Relaxed surfaces of Ba4KNa3B24Se4 (C2)

Miller indices refer to the conventional cell with roughly a = 6.1 Å, b = 29.2 Å, c = 6.1 Å, beta = 90.0°. A slab's termination, or an adsorbate's site, needn't be the most stable one. Unless it was free, the lattice is the bulk crystal's, which may come from another functional.

A (110) slab (96 B, 16 Ba, 4 K, 12 Na and 16 Se atoms), relaxed in r2SCAN with the first 54 atoms held:
144
Lattice="12.1267 0 0 -0.0012 14.926 0 0 0 27.6763" pbc="T T F"
B 0.897 10.906 11.73
B 5.16 10.902 11.729
B 6.961 10.906 11.73
B 11.223 10.902 11.729
B 2.129 6.504 12.09
B 3.929 6.5 12.089
B 8.192 6.504 12.09
B 9.992 6.5 12.089
Se 3.029 3.142 12.304
Se 9.093 3.142 12.304
K 6.061 4.252 12.535
K 12.124 4.252 12.535
B 3.029 5.153 12.722
B 9.093 5.153 12.722
B 2.137 10.661 12.945
B 3.922 10.656 12.944
B 8.2 10.661 12.945
B 9.985 10.656 12.944
B 3.029 7.538 13.216
B 9.093 7.538 13.216
Na 1.548 0.927 13.256
Na 7.612 0.927 13.256
Ba 6.061 8.384 13.392
Ba 12.124 8.384 13.392
B 3.029 9.259 13.573
B 9.093 9.259 13.573
B 2.13 6.137 13.838
B 3.93 6.141 13.839
B 8.193 6.137 13.838
B 9.993 6.141 13.839
B 3.029 11.65 14.069
B 9.093 11.65 14.069
Ba 6.061 12.549 14.256
Ba 12.124 12.549 14.256
Se 3.029 13.665 14.487
Se 9.093 13.665 14.487
B 2.137 10.29 14.707
B 3.922 10.295 14.708
B 8.2 10.29 14.707
B 9.985 10.295 14.708
B 0.891 5.877 15.049
B 6.954 5.877 15.049
B 5.169 5.882 15.05
B 11.233 5.882 15.05
Se -0.001 2.486 15.265
Se 6.062 2.486 15.265
Ba 3.031 3.627 15.502
Ba 9.094 3.627 15.502
B -0.001 4.52 15.687
B 6.062 4.52 15.687
B 0.899 10.032 15.919
B 5.161 10.037 15.92
B 6.963 10.032 15.919
B 11.225 10.037 15.92
Se 3.24 0.007 8.01
Se 9.169 0.127 8.003
B 8.291 7.212 8.236
B 9.816 7.209 8.242
Ba 12.119 13.576 8.167
Ba 6.25 13.721 8.192
B 2.963 13.124 8.634
B 9.164 13.154 8.642
B 6.913 7.081 9.058
B 11.19 7.089 9.07
B 2.225 11.815 9.09
B 9.94 11.875 9.141
Se 5.939 3.735 9.246
B 3.818 11.757 9.214
B 8.287 11.895 9.166
Se 12.115 3.713 9.265
B 0.705 7.053 9.282
B 5.246 7.093 9.257
Ba 8.999 4.609 9.412
Ba 2.975 4.845 9.459
B 12.067 5.641 9.768
B 6.02 5.676 9.766
B 0.888 11.294 10.007
B 5.195 11.312 9.991
B 6.965 11.311 10.005
B 11.247 11.293 9.999
Na 4.409 1.45 10.343
Na 10.488 1.408 10.319
B 6.055 8.191 10.25
B 12.103 8.194 10.261
Ba 3.027 9.101 10.274
Ba 9.084 9.18 10.312
B 0.002 9.877 10.61
B 6.079 9.884 10.593
B 0.882 6.715 10.94
B 5.158 6.73 10.937
B 6.906 6.721 10.869
B 11.262 6.73 10.866
B 0.004 12.261 11.137
B 6.064 12.266 11.152
Se 0.036 14.274 11.418
Se 6.063 14.279 11.441
Na 3.017 12.954 11.504
Na 9.144 12.966 11.5
B 0.021 6.923 16.159
B 6.049 6.925 16.165
Ba 9.087 7.741 16.202
Ba 3.035 7.747 16.256
Na 4.563 0.28 16.496
B 0.013 8.627 16.508
B 6.06 8.632 16.527
Na 10.605 0.321 16.597
B 0.892 5.519 16.805
B 5.181 5.515 16.811
B 6.941 5.549 16.817
B 11.263 5.534 16.814
B 6.063 11.022 17.055
B 12.102 11.015 17.065
Na 3.066 11.45 17.148
Na 9.049 11.574 17.061
Se 5.977 12.986 17.588
Se 11.962 12.969 17.609
B 11.231 9.617 17.656
B 0.88 9.693 17.685
B 5.162 9.673 17.673
B 6.933 9.668 17.675
B 2.173 5.259 17.956
B 3.901 5.263 17.959
B 8.167 5.32 17.984
B 10.061 5.29 17.987
Se 3.09 1.866 18.383
B 9.827 9.397 18.506
B 9.1 4.115 18.575
B 3.827 9.302 18.636
Se 9.144 2.105 18.748
K 0.026 3.131 18.672
K 6.088 3.168 18.678
B 3.034 3.877 18.683
B 2.192 9.305 18.65
B 8.27 9.329 18.718
B 9.176 6.379 18.899
Na 1.821 14.38 18.958
Na 7.771 14.565 18.989
B 3.02 6.359 19.162
B 8.893 7.938 19.18
B 3.019 8.028 19.21
Ba 0.122 7.24 19.389
Ba 5.93 7.304 19.386
B 2.214 4.94 19.72
B 3.817 4.961 19.714

A (111) slab (72 B, 12 Ba, 3 K, 9 Na and 12 Se atoms), relaxed in r2SCAN with the first 38 atoms held:
108
Lattice="8.5738 0 0 2.1438 14.7712 0 0 0 28.5278" pbc="T T F"
Ba 4.287 7.238 12.143
Ba 8.574 7.227 12.142
B 2.138 5.017 12.703
B 6.436 5.009 12.702
Na 4.287 11.171 12.72
Ba 8.574 11.435 12.759
Na 2.263 14.446 13.129
B 2.149 9.216 13.319
B 6.425 9.209 13.318
Na 6.311 14.425 13.269
Se 2.143 1.619 13.486
Se 6.43 1.578 13.48
B 6.43 3.634 13.782
B 2.143 3.651 13.784
B 0.875 4.829 13.952
B 3.411 4.828 13.962
B 5.163 4.82 13.961
B 7.697 4.821 13.951
B 2.143 6.061 14.138
B 6.43 6.051 14.136
B 2.143 7.8 14.393
B 6.43 7.791 14.392
B 3.411 9.028 14.567
B 5.162 9.021 14.566
B 7.698 9.02 14.578
B 9.449 9.026 14.578
B 2.143 10.216 14.747
B 6.43 10.202 14.745
Se 6.43 12.223 15.042
Se 2.143 12.252 15.046
B 2.148 4.649 15.212
B 6.425 4.641 15.211
K 4.286 2.429 15.772
Ba 8.573 2.42 15.771
B 2.137 8.848 15.828
B 6.436 8.841 15.827
Ba 4.286 6.604 16.385
Ba 8.573 6.615 16.386
Ba 8.57 7.996 7.972
Ba 4.28 11.46 8.272
B 2.146 5.594 8.759
B 6.427 5.612 8.758
Na 4.314 0.468 8.892
Na 8.577 11.641 8.875
Se 2.164 2.203 9.145
Se 6.408 2.231 9.114
B 2.087 9.789 9.092
B 6.485 9.799 9.093
Na 8.548 0.534 9.188
B 2.141 4.149 9.529
B 6.432 4.165 9.522
B 3.448 5.421 9.735
B 5.126 5.427 9.735
B 0.835 5.387 9.751
B 7.737 5.393 9.751
B 2.148 6.723 9.951
B 6.424 6.732 9.956
B 2.136 8.413 10.193
B 6.437 8.423 10.195
B 3.407 9.605 10.319
B 5.166 9.612 10.319
B 7.696 9.635 10.392
B 9.45 9.629 10.392
B 2.157 10.805 10.496
B 6.417 10.82 10.495
Se 2.207 12.852 10.593
Se 6.382 12.879 10.577
B 2.138 5.229 10.913
B 6.435 5.235 10.913
Ba 4.294 2.995 11.501
K 8.568 3.021 11.508
B 2.161 9.474 11.612
B 6.412 9.484 11.613
B 2.153 4.377 16.928
B 6.42 4.386 16.931
Ba 4.284 10.931 17.088
Na 8.585 10.76 17.151
Na 6.54 13.866 17.498
B 2.139 8.61 17.584
B 6.439 8.615 17.581
Na 10.571 13.824 17.618
Se 2.165 0.977 17.945
Se 6.399 1.018 17.968
B 2.146 3.034 18.04
B 6.426 3.055 18.05
B 0.873 4.214 18.159
B 3.407 4.238 18.202
B 5.165 4.248 18.205
B 7.7 4.224 18.162
B 2.143 5.44 18.334
B 6.43 5.454 18.337
B 2.151 7.13 18.545
B 6.427 7.143 18.55
B 3.454 8.441 18.75
B 5.123 8.448 18.749
B 7.747 8.445 18.725
B 9.405 8.442 18.727
B 2.102 9.742 18.934
B 6.486 9.76 18.918
Se 6.552 11.679 19.238
Se 2.062 11.649 19.299
B 2.105 4.076 19.439
B 6.466 4.093 19.444
B 2.148 8.302 19.7
B 6.43 8.326 19.698
K 8.581 1.934 20.152
Ba 4.283 2.33 20.235
Ba 8.576 5.902 20.53

A (11-1) slab (72 B, 12 Ba, 3 K, 9 Na and 12 Se atoms), relaxed in r2SCAN with the first 38 atoms held:
108
Lattice="8.5771 0 0 -2.1446 14.7711 0 0 0 28.523" pbc="T T F"
Ba 0.001 6.616 12.142
Ba 4.289 6.605 12.14
B 2.15 4.391 12.7
B 6.429 4.383 12.7
Na 0.001 10.549 12.718
Ba 4.289 10.813 12.757
B 2.139 8.589 13.316
B 6.439 8.583 13.315
Se 2.145 0.997 13.484
Se 6.434 0.956 13.478
B 2.145 3.029 13.782
B 6.434 3.012 13.779
B 3.414 4.212 13.95
B 5.166 4.204 13.949
B 0.877 4.21 13.961
B 7.702 4.202 13.959
B 2.145 5.439 14.135
B 6.434 5.429 14.134
B 2.145 7.178 14.39
B 6.434 7.169 14.389
B -0.875 8.404 14.564
B 0.877 8.411 14.565
B 3.413 8.409 14.577
B 5.166 8.403 14.576
B 2.145 9.594 14.745
B 6.434 9.58 14.743
Se 2.145 11.63 15.043
Se 6.434 11.601 15.039
B 2.14 4.023 15.209
B 6.439 4.015 15.207
Na -0.07 13.52 15.2
Na 4.36 13.485 15.436
K 0.001 1.807 15.769
Ba 4.29 1.798 15.768
B 2.151 8.221 15.825
B 6.428 8.215 15.824
Ba 0.001 5.983 16.381
Ba 4.29 5.994 16.383
Ba 4.292 7.362 7.987
Ba -0.002 10.937 8.288
B 2.14 4.933 8.813
B 6.442 4.967 8.811
Na 4.293 11.017 8.791
Se 6.463 1.622 9.105
B 2.199 9.167 9.098
B 6.379 9.182 9.103
Se 2.142 1.572 9.187
B 6.425 3.513 9.549
B 2.164 3.485 9.569
B 0.835 4.813 9.765
B 3.461 4.787 9.778
B 5.122 4.794 9.776
B 7.746 4.822 9.764
B 2.143 6.102 9.971
B 6.44 6.119 9.978
B 2.148 7.791 10.193
B 6.431 7.806 10.199
B -0.879 9.006 10.324
B 0.879 8.996 10.321
B 3.413 9.013 10.396
B 5.166 9.022 10.398
B 2.137 10.186 10.503
B 6.441 10.205 10.51
Se 2.121 12.219 10.571
Se 6.45 12.252 10.579
Na 4.201 14.161 10.74
B 2.152 4.616 10.93
B 6.43 4.623 10.927
Na 0.073 14.128 10.997
Ba -0.009 2.318 11.439
K 4.304 2.332 11.455
B 2.127 8.849 11.609
B 6.452 8.86 11.612
B 2.136 3.758 16.927
B 6.443 3.77 16.926
Na 4.291 9.945 16.942
Ba 0.005 10.234 17.002
B 2.148 8.007 17.592
B 6.427 8.006 17.591
Se 6.506 0.404 17.929
Se 2.085 0.362 17.955
B 2.136 2.43 18.06
B 6.443 2.45 18.054
B 0.881 3.643 18.207
B 3.415 3.609 18.165
B 5.163 3.616 18.165
B 7.698 3.652 18.207
B 2.153 4.832 18.332
B 6.426 4.842 18.333
B 2.138 6.523 18.562
B 6.436 6.53 18.567
B 3.451 7.861 18.749
B 5.121 7.861 18.746
B -0.843 7.836 18.777
B 0.841 7.83 18.777
B 2.152 9.089 18.97
B 6.413 9.099 18.957
Na 4.248 12.675 19.078
Se 2.129 11.03 19.33
Se 6.394 11.049 19.265
B 2.183 3.476 19.45
B 6.396 3.486 19.45
Na -0.026 12.738 19.571
B 2.147 7.653 19.759
B 6.427 7.668 19.756
K 4.301 1.395 20.079
Ba -0.006 1.814 20.263
Ba 4.286 5.302 20.548

A (132) slab (96 B, 16 Ba, 4 K, 12 Na and 16 Se atoms), relaxed in r2SCAN with the first 56 atoms held:
144
Lattice="13.5575 0 0 -5.4216 15.1704 0 0 0 26.1296" pbc="T T F"
Ba 9.491 7.411 11.104
Na 3.255 14.957 11.124
Se -1.355 12.96 11.241
K 0 2.971 11.276
B 2.712 8.252 11.339
B 1.511 9.559 11.28
B 6.779 3.858 11.523
B 5.578 5.113 11.451
B -1.761 9.503 11.526
B 2.306 5.043 11.692
B 7.185 9.419 11.825
B 11.252 4.96 11.991
B 2.712 10.601 11.992
B 3.913 9.341 12.064
B 7.98 4.896 12.233
B 6.779 6.205 12.176
Na 9.491 11.241 12.171
Se 10.846 1.476 12.268
Ba 0 7.037 12.408
Na 7.593 14.609 12.374
Se 2.712 12.568 12.54
Ba 4.067 2.599 12.58
B 6.779 7.898 12.648
B 5.574 9.199 12.599
B 10.846 3.477 12.825
B 9.642 4.739 12.765
B 2.316 9.131 12.834
B 6.382 4.686 13.004
B -2.316 9.05 13.126
B 1.751 4.604 13.295
B 6.779 10.25 13.302
B 7.983 8.986 13.361
B -1.508 4.527 13.528
B 10.846 5.831 13.48
Ba 0 11.135 13.549
Se 1.355 1.152 13.585
Ba 4.067 6.684 13.717
Na -2.169 14.23 13.737
K 8.134 2.244 13.889
B 9.644 8.832 13.893
Se 6.779 12.233 13.854
B 10.846 7.525 13.951
B 1.355 3.131 14.136
B 0.154 4.386 14.064
B 6.372 8.775 14.138
B 10.439 4.315 14.305
B 1.761 8.692 14.437
B 5.828 4.232 14.603
B -2.712 9.873 14.605
B -1.511 8.614 14.676
B 2.556 4.168 14.846
B 1.355 5.477 14.789
Na 4.067 10.514 14.783
Se 5.422 0.749 14.88
Ba 8.134 6.309 15.021
Na 2.169 13.882 14.987
B 8.48 10.461 8.066
Ba -2.668 12.07 8.083
Se 12.042 2.642 8.183
B -1.081 5.985 8.367
Se 3.672 13.51 8.409
K 5.345 3.94 8.455
Ba 1.347 8.129 8.496
B 5.262 10.402 8.532
B 3.894 11.657 8.476
Na 0.462 0.803 8.564
B 9.281 6.045 8.579
B 8.141 7.289 8.555
B 8.14 8.947 8.681
B 6.912 10.361 8.661
B 10.919 5.874 8.808
B -1.359 4.464 8.875
B 3.801 10.179 9.02
B 7.82 5.853 9.194
B -0.921 10.157 9.247
B 3.076 5.726 9.439
B 8.158 11.399 9.44
B 9.364 10.052 9.496
Se 2.745 2.258 9.558
B -1.375 7.001 9.612
B -0.112 5.584 9.654
Ba 5.423 7.694 9.729
Ba 9.476 3.35 9.841
Na 1.334 11.838 9.761
Na 4.686 0.237 9.935
Se 8.386 13.349 9.887
B -1.344 8.641 10.048
B -2.547 9.917 9.992
B 2.712 4.218 10.171
B 1.505 5.462 10.165
B 7.769 9.921 10.228
B -1.736 5.41 10.322
B 3.1 9.751 10.532
B 7.15 5.311 10.677
B -1.352 10.976 10.716
Se 6.766 1.907 10.827
B -0.151 9.71 10.778
B 3.915 5.256 10.928
B 2.7 6.573 10.909
Ba 5.5 11.979 10.999
Ba 12.05 1.767 15.18
B 1.368 7.154 15.211
B 0.156 8.472 15.183
Se -2.699 11.844 15.268
B 5.405 2.753 15.419
B 4.211 4.018 15.353
B 10.478 8.43 15.457
B 0.966 3.973 15.608
Na -4.866 13.776 15.561
B 5.801 8.314 15.781
B 9.825 3.833 15.93
B 2.568 8.264 15.943
B 1.391 9.557 15.92
B 6.602 3.815 16.141
B 5.409 5.1 16.079
Ba 8.151 10.363 16.272
Ba -1.342 6.03 16.441
B 4.176 8.138 16.443
Se 9.345 0.392 16.471
B 5.433 6.75 16.512
Se 1.35 11.48 16.473
B 8.235 3.696 16.646
K 2.697 1.593 16.689
B 1.004 8.054 16.655
B 9.456 2.372 16.772
B 4.992 3.602 16.889
B 9.802 7.922 16.945
B 0.245 3.452 17.078
Na -1.084 10.015 17.09
B 5.386 9.316 17.169
B 6.699 7.883 17.309
B 10.691 3.448 17.525
B 9.436 4.845 17.453
B 8.334 7.739 17.527
Ba 2.718 5.579 17.619
B 9.472 6.485 17.56
Se 5.373 11.206 17.607
B 12.327 3.327 17.667
B 5.144 7.808 17.747
B -0.1 2.067 17.773
Se -0.004 0.132 17.937
Ba 6.719 1.58 18.002
B 9.123 3.36 18.091
Na 5.588 13.931 18.119

A (110) slab (96 B, 16 Ba, 4 K, 12 Na and 16 Se atoms), relaxed in r2SCAN with the first 54 atoms held:
144
Lattice="12.1267 0 0 -0.0012 14.926 0 0 0 27.6769" pbc="T T F"
B 2.132 4.905 11.757
B 3.932 4.909 11.758
B 8.195 4.905 11.757
B 9.996 4.909 11.758
B 3.032 10.418 11.989
B 9.095 10.418 11.989
Ba 0 11.317 12.175
Ba 6.063 11.317 12.175
Se 3.032 12.433 12.407
Se 9.095 12.433 12.407
B 2.139 9.059 12.626
B 3.924 9.063 12.627
B 8.203 9.059 12.626
B 9.988 9.063 12.627
B 0.893 4.645 12.969
B 5.172 4.65 12.969
B 6.957 4.645 12.969
B 11.235 4.65 12.969
Se 0.001 1.254 13.184
Se 6.065 1.254 13.184
Ba 3.033 2.395 13.421
Ba 9.096 2.395 13.421
B 0.001 3.288 13.606
B 6.065 3.288 13.606
B 0.901 8.8 13.838
B 5.164 8.805 13.839
B 6.965 8.8 13.838
B 11.227 8.805 13.839
B 0.001 5.68 14.102
B 6.065 5.68 14.102
Ba 3.033 6.547 14.282
Ba 9.096 6.547 14.282
Na 4.514 13.951 14.407
Na 10.577 13.951 14.407
B 0.001 7.402 14.459
B 6.065 7.402 14.459
B 0.894 4.284 14.732
B 5.172 4.28 14.731
B 6.957 4.284 14.732
B 11.236 4.28 14.731
B 0.001 9.789 14.955
B 6.065 9.789 14.955
Na 3.033 10.44 15.09
Na 9.096 10.44 15.09
Se 0.001 11.788 15.37
Se 6.065 11.788 15.37
B 0.902 8.442 15.587
B 5.164 8.438 15.586
B 6.965 8.442 15.587
B 11.228 8.438 15.586
B 2.133 4.04 15.947
B 3.934 4.036 15.946
B 8.197 4.04 15.947
B 9.997 4.036 15.946
B 6.799 10.035 7.994
B 5.188 10.099 7.972
Ba 3.14 7.728 8.267
Ba 8.966 7.657 8.295
B 6.032 6.967 8.452
B 11.907 7.042 8.466
B 6.027 8.639 8.498
Na 4.461 0.123 8.631
Na 10.156 14.82 8.612
B 0.089 8.59 8.767
B 11.286 5.669 8.936
Se 0.068 12.825 8.914
B 5.206 5.704 9.014
B 6.854 5.708 9.036
B 6.076 11.123 9.024
B 0.001 10.832 9.108
B 0.727 5.596 9.16
Na 2.985 11.443 9.216
Na 9.103 11.501 9.348
Se 6.355 13.112 9.261
B 11.194 9.625 9.692
B 0.965 9.656 9.694
B 5.22 9.723 9.737
B 6.938 9.692 9.728
B 2.125 5.33 10.017
B 3.914 5.266 9.987
B 8.183 5.282 10
B 9.967 5.279 9.994
Se 2.974 1.943 10.097
Se 9.048 1.929 10.116
K 12.074 3.032 10.34
K 6.043 3.099 10.307
B 3.019 3.934 10.598
B 9.093 3.925 10.609
B 2.17 9.404 10.866
B 3.932 9.422 10.88
B 8.212 9.421 10.871
B 9.976 9.387 10.865
Na 1.456 14.616 11.038
B 9.092 6.308 11.148
B 3.046 6.314 11.166
Na 7.584 14.677 11.254
Ba 6.065 7.182 11.427
Ba 12.118 7.191 11.47
B 3.055 8.016 11.515
B 9.081 8.014 11.512
Se 3.082 0.66 16.318
Se 9.132 0.655 16.292
K 0.04 1.672 16.267
K 6.09 1.686 16.262
B 3.042 2.69 16.584
B 9.108 2.685 16.565
B 3.914 8.231 16.719
B 8.201 8.219 16.722
B 2.174 8.219 16.781
B 9.943 8.224 16.785
B 3.041 5.086 17.058
B 9.114 5.076 17.075
Ba -0.001 5.797 17.326
Na 7.501 13.459 17.326
Ba 6.056 5.88 17.387
B 3.021 6.773 17.404
B 9.094 6.768 17.413
Na 1.461 13.496 17.378
B 2.152 3.692 17.7
B 3.929 3.689 17.691
B 8.226 3.664 17.704
B 10.005 3.677 17.697
B 2.993 9.309 17.857
B 9.07 9.286 17.866
Ba 6.025 10.102 18.205
Ba 12.062 10.33 18.226
Se 9.013 11.239 18.291
Se 3.059 11.258 18.25
B 3.779 7.912 18.393
B 8.291 7.881 18.404
B 6.849 3.302 18.542
B 0.853 3.196 18.636
B 11.317 3.173 18.617
B 2.123 7.88 18.59
B 9.958 7.884 18.601
B 5.26 3.255 18.688
B 0.07 1.956 19.219
B 5.99 1.963 19.194
B 0.743 7.754 19.409
B 11.342 7.752 19.415
Ba 9.29 1.31 19.553
Ba 3.019 1.457 19.579
Se 0.083 0.004 19.694
Se 6.27 0.115 19.678

A (24-1) slab (120 B, 20 Ba, 5 K, 15 Na and 20 Se atoms), relaxed in r2SCAN with the first 67 atoms held:
180
Lattice="13.5606 0 0 4.0663 15.5884 0 0 0 28.4505" pbc="T T F"
B 12.61 10.204 11.933
B 13.405 5.669 11.964
B 12.204 6.972 12.015
Ba 9.492 3.355 12.119
B 9.336 10.127 12.173
B 8.135 11.39 12.208
Ba 5.423 7.791 12.319
B 2.712 4.226 12.442
Na 14.915 12.001 12.435
B 1.507 5.484 12.486
B 12.204 8.621 12.627
B 11.808 5.387 12.711
B 10.999 9.928 12.69
Na 6.071 15.377 12.82
B 7.74 9.845 12.92
Se 8.135 13.319 12.924
Se 6.78 1.79 12.984
B 7.176 5.282 12.996
B 3.917 5.208 13.229
B 3.107 9.739 13.203
B 2.712 6.51 13.289
K 13.561 2.892 13.393
B 13.408 9.653 13.431
B 12.204 10.906 13.475
Ba 9.492 7.33 13.594
B 6.78 3.738 13.707
B 5.579 5.008 13.746
Ba 5.423 11.779 13.799
B 2.712 8.158 13.901
B 2.306 4.924 13.982
B 15.071 9.466 13.953
B 11.798 9.368 14.185
Se 12.204 12.82 14.185
Se 10.849 1.357 14.27
B 11.254 4.817 14.272
Na 10.199 14.811 14.345
B 7.981 4.726 14.506
B 7.186 9.26 14.475
B 6.78 6.029 14.557
Ba 4.069 2.411 14.661
B 3.913 9.184 14.715
B 16.272 10.447 14.75
Ba 13.561 6.848 14.861
B 10.849 3.283 14.984
B 9.644 4.54 15.029
Na 9.492 11.057 14.977
B 6.78 7.677 15.169
B 5.575 8.985 15.232
B 6.385 4.444 15.253
Na 14.208 14.434 15.362
Se 1.357 0.847 15.526
B 1.753 4.338 15.538
B 15.877 8.901 15.462
Se 16.272 12.376 15.466
B 11.244 8.796 15.745
B 12.054 4.265 15.771
B 10.849 5.566 15.832
K 8.137 1.948 15.935
B 7.985 8.709 15.974
B 6.78 9.962 16.017
Ba 4.069 6.387 16.136
B 1.357 2.795 16.249
B 13.716 4.065 16.288
Ba 13.561 10.836 16.341
B 10.849 7.214 16.443
B 10.443 3.981 16.524
B 9.648 8.523 16.495
Se 3.956 3.716 7.787
K 10.775 4.86 8.18
B 4.326 7.039 8.222
B 13.893 11.481 8.321
Ba 16.396 13.195 8.437
B 14.709 7.06 8.494
Ba 6.767 9.216 8.522
Se 9.416 14.62 8.521
B 4.041 5.481 8.619
B 13.564 8.328 8.577
B 9.493 12.704 8.636
B 2.777 6.921 8.671
B 10.693 11.498 8.718
B 13.608 9.947 8.808
Na 7.825 0.56 8.87
B 12.33 11.375 8.866
B 13.241 6.84 9.036
Se 8.194 3.317 9.082
Na 3.886 1.308 9.241
B 8.487 6.725 9.3
B 9.203 11.278 9.255
B 4.529 11.088 9.411
Ba 1.298 4.271 9.511
B 5.306 6.57 9.472
B 4.041 7.959 9.558
Ba 10.834 8.696 9.716
B 14.829 11.025 9.683
B 13.607 12.384 9.7
B 8.126 5.155 9.862
Na 6.899 12.778 9.948
B 6.919 6.417 9.967
B 3.685 6.324 10.127
B 4.081 9.556 10.134
B 2.907 10.852 10.151
Se 13.762 14.313 10.199
Se 12.169 2.783 10.362
B 13.235 10.844 10.384
B 12.556 6.189 10.46
B 9.339 6.149 10.715
B 8.515 10.636 10.676
K 5.499 3.786 10.777
B 8.114 7.468 10.814
B 5.287 10.575 10.926
B 4.115 11.849 10.914
B 12.193 4.661 11.18
B 10.988 5.955 11.229
Ba 14.95 8.289 11.16
Ba 10.915 12.945 11.262
Se 4.231 13.847 11.302
B 7.735 5.864 11.434
B 8.13 9.084 11.398
B 6.928 10.399 11.439
Na 11.672 0.227 11.683
Se 2.712 2.3 11.71
B 3.115 5.753 11.732
B 3.681 10.335 11.673
B 6.377 8.432 16.728
Se 6.869 11.893 16.681
B 5.815 3.866 16.794
Se 5.447 0.385 17.014
B 2.563 3.785 17.033
B 15.322 8.327 17.007
Ba 12.149 1.361 17.146
B 1.357 5.1 17.069
Na 4.789 13.801 17.142
B 12.068 8.232 17.221
Ba 8.104 5.881 17.303
B 10.861 9.503 17.29
Na 9.102 13.337 17.426
B 5.408 2.354 17.542
B 4.209 3.611 17.544
Na 4.01 10.114 17.639
B 14.926 6.729 17.651
B 13.721 8.037 17.731
B 0.977 3.53 17.789
B 10.498 7.982 18.005
B 9.836 3.345 18.077
Se 10.924 11.372 18.199
Se 13.384 15.476 18.191
B 6.608 3.362 18.304
B 5.409 4.638 18.338
B 5.792 7.857 18.323
B 2.551 7.767 18.489
K 2.691 1.087 18.61
B 14.919 9.001 18.586
B 9.468 1.814 18.764
B 8.247 3.169 18.779
Ba 12.216 5.482 18.775
B 5.423 6.236 18.907
B 4.999 3.097 19.05
B 4.169 7.616 18.973
Ba 8.157 9.869 18.974
B 13.817 2.88 19.211
B 14.535 7.445 19.193
Na 13.094 12.949 19.347
B 9.805 7.338 19.424
Se 14.879 10.867 19.384
B 10.705 2.815 19.63
B 9.45 4.219 19.678
Se 4.109 15.09 19.74
B 13.49 1.434 19.79
B 12.339 2.694 19.768
B 6.698 7.286 19.792
B 5.377 8.724 19.793
Na 12.408 9.139 19.822
Ba 2.692 4.977 19.93
B 9.462 5.846 19.902
Ba 6.72 1.069 20.046
B 8.334 7.11 19.968
B 9.138 2.671 20.178
B 5.15 7.169 20.236
Se 5.468 10.564 20.452
Na 3.392 12.36 20.597

A (111) slab (72 B, 12 Ba, 3 K, 9 Na and 12 Se atoms), relaxed in r2SCAN with the first 36 atoms held:
108
Lattice="8.5738 0 0 2.1438 14.7712 0 0 0 27.9706" pbc="T T F"
B 2.138 5.017 12.144
B 6.436 5.009 12.143
Na 4.287 11.171 12.161
Ba 8.574 11.435 12.2
Na 2.263 14.446 12.57
Na 6.311 14.425 12.71
B 2.149 9.216 12.76
B 6.425 9.209 12.759
Se 2.143 1.619 12.927
Se 6.43 1.578 12.921
B 6.43 3.634 13.223
B 2.143 3.651 13.225
B 0.875 4.829 13.393
B 3.411 4.828 13.403
B 5.163 4.82 13.402
B 7.697 4.821 13.392
B 2.143 6.061 13.579
B 6.43 6.051 13.577
B 2.143 7.8 13.834
B 6.43 7.791 13.833
B 3.411 9.028 14.009
B 5.162 9.021 14.008
B 7.698 9.02 14.019
B 9.449 9.026 14.02
B 2.143 10.216 14.188
B 6.43 10.202 14.186
Se 6.43 12.223 14.483
Se 2.143 12.252 14.487
B 2.148 4.649 14.654
B 6.425 4.641 14.652
K 4.286 2.429 15.213
Ba 8.573 2.42 15.212
B 2.137 8.848 15.269
B 6.436 8.841 15.268
Ba 4.286 6.604 15.826
Ba 8.573 6.615 15.827
Ba 4.281 11.449 7.756
B 2.137 5.61 8.247
B 6.436 5.629 8.248
Na 4.312 0.517 8.266
Na 8.575 11.561 8.273
Na 8.548 0.557 8.564
Se 2.157 2.212 8.605
Se 6.414 2.241 8.577
B 2.12 9.809 8.651
B 6.453 9.819 8.654
B 2.131 4.163 8.994
B 6.441 4.179 8.988
B 0.833 5.421 9.216
B 3.45 5.436 9.203
B 5.123 5.442 9.203
B 7.739 5.428 9.216
B 2.139 6.733 9.411
B 6.432 6.744 9.418
B 2.134 8.417 9.632
B 6.437 8.428 9.635
B 3.423 9.633 9.822
B 5.149 9.641 9.823
B 7.707 9.646 9.828
B 9.439 9.64 9.827
B 2.157 10.866 9.992
B 6.416 10.883 9.991
Se 2.211 12.893 10.047
Se 6.384 12.922 10.029
B 2.144 5.237 10.381
B 6.428 5.245 10.382
Ba 4.294 3.004 10.918
K 8.568 3.033 10.935
B 2.155 9.506 11.047
B 6.417 9.519 11.048
Ba 4.286 7.248 11.586
Ba 8.574 7.237 11.582
B 2.146 4.368 16.386
B 6.427 4.376 16.388
Ba 4.281 10.872 16.543
Na 8.587 10.642 16.602
Na 6.584 13.765 16.913
B 2.141 8.581 17.007
B 6.435 8.585 17.009
Na 10.562 13.732 17.072
Se 2.144 0.962 17.394
Se 6.432 1 17.413
B 2.141 3.029 17.519
B 6.432 3.048 17.527
B 3.413 4.214 17.637
B 5.159 4.222 17.64
B 0.879 4.218 17.679
B 7.695 4.226 17.681
B 2.152 5.437 17.783
B 6.421 5.447 17.787
B 2.154 7.136 17.984
B 6.421 7.145 17.989
B 3.424 8.417 18.219
B 5.149 8.426 18.219
B 7.726 8.396 18.202
B 9.429 8.389 18.204
B 2.106 9.627 18.449
B 6.477 9.65 18.433
Se 6.562 11.595 18.718
Se 2.045 11.559 18.783
B 2.163 4.08 18.925
B 6.409 4.092 18.931
B 2.132 8.194 19.339
B 6.445 8.222 19.327
Ba 4.276 2.036 19.541
K 8.58 1.973 19.64
Ba 4.285 6.15 20.005
Ba 8.579 6.091 20.013
